Relaxed surfaces of Zr2Ge2PS (P4/nmm)

Miller indices refer to the conventional cell with roughly a = 3.7 Å, c = 15.8 Å. A slab's termination, or an adsorbate's site, needn't be the most stable one. Unless it was free, the lattice is the bulk crystal's, which may come from another functional.

A (001) slab (4 Ge, 2 P, 2 S and 4 Zr atoms), relaxed in r2SCAN:
12
Lattice="3.6263 0 0 0 3.6263 0 0 0 29.3445" pbc="T T F"
S 0.907 0.907 7.429
Zr 2.72 2.72 8.351
Ge 2.72 0.907 10.578
Ge 0.907 2.72 10.578
Zr 0.907 0.907 12.862
P 2.72 2.72 13.721
P 0.907 0.907 15.624
Zr 2.72 2.72 16.482
Ge 2.72 0.907 18.767
Ge 0.907 2.72 18.767
Zr 0.907 0.907 20.993
S 2.72 2.72 21.916

A (001) slab with H added as an adsorbate (8 Ge, 1 H, 4 P, 4 S and 8 Zr atoms), relaxed in r2SCAN with the first 16 atoms held:
25
Lattice="3.6263 3.6263 0 -3.6263 3.6263 0 0 0 29.3445" pbc="T T F"
S 0.907 0.907 6.179
S 0.907 4.533 6.179
Zr -0.907 2.72 7.101
Zr 2.72 2.72 7.101
Ge -0.907 0.907 9.328
Ge -2.72 2.72 9.328
Ge 0.907 2.72 9.328
Ge -0.907 4.533 9.328
Zr 0.907 0.907 11.612
Zr 0.907 4.533 11.612
P -0.907 2.72 12.471
P 2.72 2.72 12.471
P 0.907 0.907 14.374
P 0.907 4.533 14.374
Zr -0.907 2.72 15.232
Zr 2.72 2.72 15.232
Ge -0.907 0.907 17.359
Ge -0.907 4.529 17.546
Ge 0.908 2.717 17.566
Ge 0.905 6.343 17.566
H 2.72 4.526 19.027
Zr -2.668 4.528 19.804
Zr 0.855 4.528 19.804
S -0.907 2.751 20.809
S -0.907 6.303 20.809

A (001) slab with H added as an adsorbate (8 Ge, 1 H, 4 P, 4 S and 8 Zr atoms), relaxed in r2SCAN with the first 16 atoms held:
25
Lattice="3.6263 3.6263 0 -3.6263 3.6263 0 0 0 29.3445" pbc="T T F"
S 0.907 0.907 6.179
S 0.907 4.533 6.179
Zr -0.907 2.72 7.101
Zr 2.72 2.72 7.101
Ge -0.907 0.907 9.328
Ge -2.72 2.72 9.328
Ge 0.907 2.72 9.328
Ge -0.907 4.533 9.328
Zr 0.907 0.907 11.612
Zr 0.907 4.533 11.612
P -0.907 2.72 12.471
P 2.72 2.72 12.471
P 0.907 0.907 14.374
P 0.907 4.533 14.374
Zr -0.907 2.72 15.232
Zr 2.72 2.72 15.232
Ge -0.907 0.908 17.518
Ge -2.719 2.72 17.518
Ge 0.905 2.72 17.518
Ge -0.907 4.532 17.518
Zr 0.907 0.907 19.689
Zr 0.907 4.533 19.689
S 2.72 2.72 20.668
S -0.907 2.72 20.752
H 2.72 2.72 22.019

A (001) slab with CO added as an adsorbate (1 C, 8 Ge, 1 O, 4 P, 4 S and 8 Zr atoms), relaxed in r2SCAN with the first 16 atoms held:
26
Lattice="3.6263 3.6263 0 -3.6263 3.6263 0 0 0 29.3445" pbc="T T F"
S 0.907 0.907 6.179
S 0.907 4.533 6.179
Zr -0.907 2.72 7.101
Zr 2.72 2.72 7.101
Ge -0.907 0.907 9.328
Ge -2.72 2.72 9.328
Ge 0.907 2.72 9.328
Ge -0.907 4.533 9.328
Zr 0.907 0.907 11.612
Zr 0.907 4.533 11.612
P -0.907 2.72 12.471
P 2.72 2.72 12.471
P 0.907 0.907 14.374
P 0.907 4.533 14.374
Zr -0.907 2.72 15.232
Zr 2.72 2.72 15.232
Ge 0.906 2.724 17.525
Ge -0.902 4.532 17.525
Ge 2.713 4.532 17.525
Ge 0.906 6.34 17.525
Zr 0.905 0.905 19.775
Zr 0.905 4.531 19.766
S -0.909 2.718 20.677
S 2.717 2.717 20.677
C 0.902 0.905 22.18
O 0.898 0.905 23.309

A (001) slab with CO added as an adsorbate (1 C, 8 Ge, 1 O, 4 P, 4 S and 8 Zr atoms), relaxed in r2SCAN with the first 16 atoms held:
26
Lattice="3.6263 3.6263 0 -3.6263 3.6263 0 0 0 29.3445" pbc="T T F"
S 0.907 0.907 6.179
S 0.907 4.533 6.179
Zr -0.907 2.72 7.101
Zr 2.72 2.72 7.101
Ge -0.907 0.907 9.328
Ge -2.72 2.72 9.328
Ge 0.907 2.72 9.328
Ge -0.907 4.533 9.328
Zr 0.907 0.907 11.612
Zr 0.907 4.533 11.612
P -0.907 2.72 12.471
P 2.72 2.72 12.471
P 0.907 0.907 14.374
P 0.907 4.533 14.374
Zr -0.907 2.72 15.232
Zr 2.72 2.72 15.232
Ge -0.907 0.907 17.521
Ge -2.72 2.721 17.52
Ge 0.907 2.72 17.521
Ge -0.906 4.533 17.52
Zr 0.907 0.908 19.753
Zr 0.906 4.534 19.754
S -0.907 2.72 20.668
S 2.718 2.722 20.668
O 0.699 0.89 23.799
C -0.403 0.904 24.033
